Relaxed structures: Ba2CN2Br2

One point defect at a time was put into Ba2CN2Br2: Ba vacancy; Br interstitial. The perfect cell has 28 atoms. Its lattice was held, and the atoms relaxed.

Ba2CN2Br2 (C2/m), relaxed in r2SCAN+rVV10:
{"group": "C2/m", "cell": {"a": 10.373, "b": 4.656, "c": 7.651, "beta": 96.45}, "sites": [["Ba", "4i", 0.1757, 0.5, 0.7848], ["Br", "4i", 0.1333, 0.5, 0.3453], ["C", "2a", 0, 0, 0], ["N", "4i", 0.1102, 0, 0.954]]}

A neutral Ba vacancy in Ba2CN2Br2 (C2/m), 28-atom cell, spin-polarized, relaxed in r2SCAN:
27
Lattice="0.8535 4.6836 -7.7337 0.8535 -4.6836 -7.7337 -10.3712 0 0.0006" pbc="T T T"
N 0.402 0 -15.132
Br -2.365 0 -12.803
Br -0.258 -2.328 -10.396
Br -0.258 2.328 -10.396
Br -5.369 0 -10.184
Ba -2.242 0 -9.491
Ba -7.532 -2.342 -9.358
Ba -7.532 2.342 -9.358
N -3.061 -2.382 -8.05
N -8.377 0 -8.011
N -3.061 2.382 -8.05
C -4.238 -2.175 -7.787
C -4.238 2.175 -7.787
C 0.804 0 -7.694
N -5.416 -1.932 -7.552
N -5.416 1.932 -7.552
N -0.389 0 -7.376
Ba -1.071 -2.368 -5.977
Ba -1.071 2.368 -5.977
Ba -6.525 0 -5.833
Br -3.261 0 -5.084
Br -8.391 -2.465 -4.982
Br -8.391 2.465 -4.982
Br -6.251 0 -2.528
Ba -3.137 0 -1.755
N -9.457 0 -0.723
C -0.179 0 -0.185

A neutral Ba vacancy in Ba2CN2Br2 (C2/m), 28-atom cell, spin-polarized, relaxed in PBEsol:
27
Lattice="0.8586 4.6138 -7.6194 0.8586 -4.6138 -7.6194 -10.2652 0 0.0191" pbc="T T T"
N 0.443 0 -14.848
Br -2.32 0 -12.593
Br -0.231 -2.328 -10.201
Br -5.3 0 -10.162
Br -0.231 2.328 -10.201
Ba -2.21 0 -9.345
Ba -7.405 -2.289 -9.24
Ba -7.405 2.289 -9.24
N -2.975 -2.298 -7.914
N -8.268 0 -7.904
N -2.975 2.298 -7.914
C -4.17 -2.074 -7.696
C -4.17 2.074 -7.696
C 0.809 0 -7.58
N -5.357 -1.818 -7.505
N -5.357 1.818 -7.505
N -0.382 0 -7.239
Ba -1.105 -2.301 -5.844
Ba -6.421 0 -5.758
Ba -1.105 2.301 -5.844
Br -8.327 -2.411 -4.909
Br -3.237 0 -4.913
Br -8.327 2.411 -4.909
Br -6.199 0 -2.503
Ba -3.158 0 -1.633
N -9.319 0 -0.667
C -0.149 0 -0.134

A neutral Ba vacancy in Ba2CN2Br2 (C2/m), 28-atom cell, spin-polarized, relaxed in r2SCAN+rVV10:
27
Lattice="0.8565 4.656 -7.6025 0.8565 -4.656 -7.6025 -10.3728 0 0.0045" pbc="T T T"
N 0.415 0 -14.865
Br -2.39 0 -12.629
Br -0.247 -2.314 -10.195
Br -0.247 2.314 -10.195
Br -5.37 0 -10.04
Ba -2.26 0 -9.336
Ba -7.526 -2.32 -9.197
Ba -7.526 2.32 -9.197
N -3.057 -2.357 -7.914
N -8.376 0 -7.877
N -3.057 2.357 -7.914
C -4.236 -2.16 -7.647
C 0.808 0 -7.561
C -4.236 2.16 -7.647
N -5.414 -1.926 -7.409
N -5.414 1.926 -7.409
N -0.385 0 -7.242
Ba -1.068 -2.346 -5.868
Ba -1.068 2.346 -5.868
Ba -6.522 0 -5.718
Br -3.268 0 -5.007
Br -8.382 -2.484 -4.933
Br -8.382 2.484 -4.933
Br -6.253 0 -2.455
Ba -3.152 0 -1.716
N -9.447 0 -0.702
C -0.17 0 -0.173

A neutral Br interstitial in Ba2CN2Br2 (C2/m), 28-atom cell, spin-polarized, relaxed in r2SCAN:
29
Lattice="0.8535 4.6836 -7.7337 0.8535 -4.6836 -7.7337 -10.3712 0 0.0006" pbc="T T T"
C -8.652 -0.001 -15.451
Ba -5.434 0.002 -13.596
Br -2.245 -0.363 -12.969
Br -3.895 2.342 -11.584
Br -0.263 -2.342 -10.547
Br -0.116 2.342 -10.295
Br -5.542 -0.364 -10.199
Ba -2.353 0.003 -9.573
Ba -7.284 2.342 -9.456
Ba -7.772 -2.342 -9.106
N -3.118 2.342 -8.171
N -3.207 -2.342 -8.095
N -8.306 0.159 -7.953
N -8.306 4.525 -7.953
C -4.276 2.342 -7.755
C -4.364 -2.342 -7.68
C -9.506 0.001 -7.718
N -0.334 -4.526 -7.483
N -0.334 -0.158 -7.483
N -5.522 -2.342 -7.264
N -5.433 2.342 -7.34
Ba -0.869 2.342 -6.328
Ba -1.355 -2.342 -5.981
Ba -6.287 -0.002 -5.863
Br -3.098 0.363 -5.235
Br -8.524 -2.342 -5.143
Br -8.377 2.342 -4.888
Br -6.395 0.364 -2.465
Ba -3.206 -0.003 -1.839

A neutral Br interstitial in Ba2CN2Br2 (C2/m), 28-atom cell, spin-polarized, relaxed in PBEsol:
29
Lattice="0.8586 4.6138 -7.6194 0.8586 -4.6138 -7.6194 -10.2652 0 0.0191" pbc="T T T"
C -8.536 0 -15.204
N 0.526 0.143 -14.972
Ba -5.36 0.004 -13.396
Br -2.217 -0.347 -12.744
Br -3.834 2.307 -11.404
Br -0.239 -2.307 -10.395
Br -5.449 -0.348 -10.063
Br -0.097 2.307 -10.147
Ba -2.306 0.005 -9.412
Ba -7.196 2.307 -9.305
Ba -7.649 -2.307 -8.988
N -3.138 -2.307 -7.971
N -3.05 2.307 -8.029
N -8.191 0.144 -7.837
N -8.191 4.47 -7.837
C -4.306 -2.307 -7.568
C -9.395 0 -7.585
C -4.218 2.307 -7.621
N -0.333 -0.143 -7.352
N -5.474 -2.307 -7.159
N -5.386 2.307 -7.218
Ba -0.876 2.307 -6.2
Ba -1.327 -2.307 -5.884
Ba -6.219 -0.004 -5.777
Br -3.075 0.347 -5.125
Br -8.427 -2.307 -5.043
Br -8.286 2.307 -4.793
Br -6.307 0.348 -2.444
Ba -3.164 -0.005 -1.793

A neutral Br interstitial in Ba2CN2Br2 (C2/m), 28-atom cell, spin-polarized, relaxed in r2SCAN+rVV10:
29
Lattice="0.8565 4.656 -7.6025 0.8565 -4.656 -7.6025 -10.3728 0 0.0045" pbc="T T T"
C -8.648 -0.001 -15.185
Ba -5.429 -0.011 -13.359
Br -2.249 -0.367 -12.776
Br -3.892 2.328 -11.386
Br -0.256 -2.328 -10.391
Br -0.113 2.328 -10.094
Br -5.53 -0.368 -9.995
Ba -2.35 -0.009 -9.413
Ba -7.285 2.328 -9.315
Ba -7.789 -2.328 -8.934
N -3.12 2.328 -8.051
N -3.202 -2.328 -7.956
N -8.307 0.176 -7.815
N -8.307 4.48 -7.815
C -9.504 0.001 -7.583
C -4.278 2.328 -7.633
C -4.358 -2.328 -7.536
N -0.329 -4.481 -7.355
N -0.329 -0.175 -7.355
N -5.433 2.328 -7.213
N -5.515 -2.328 -7.118
Ba -0.848 2.328 -6.234
Ba -1.35 -2.328 -5.856
Ba -6.285 0.011 -5.756
Br -3.105 0.367 -5.174
Br -8.522 -2.328 -5.079
Br -8.381 2.328 -4.778
Br -6.387 0.368 -2.392
Ba -3.207 0.009 -1.811
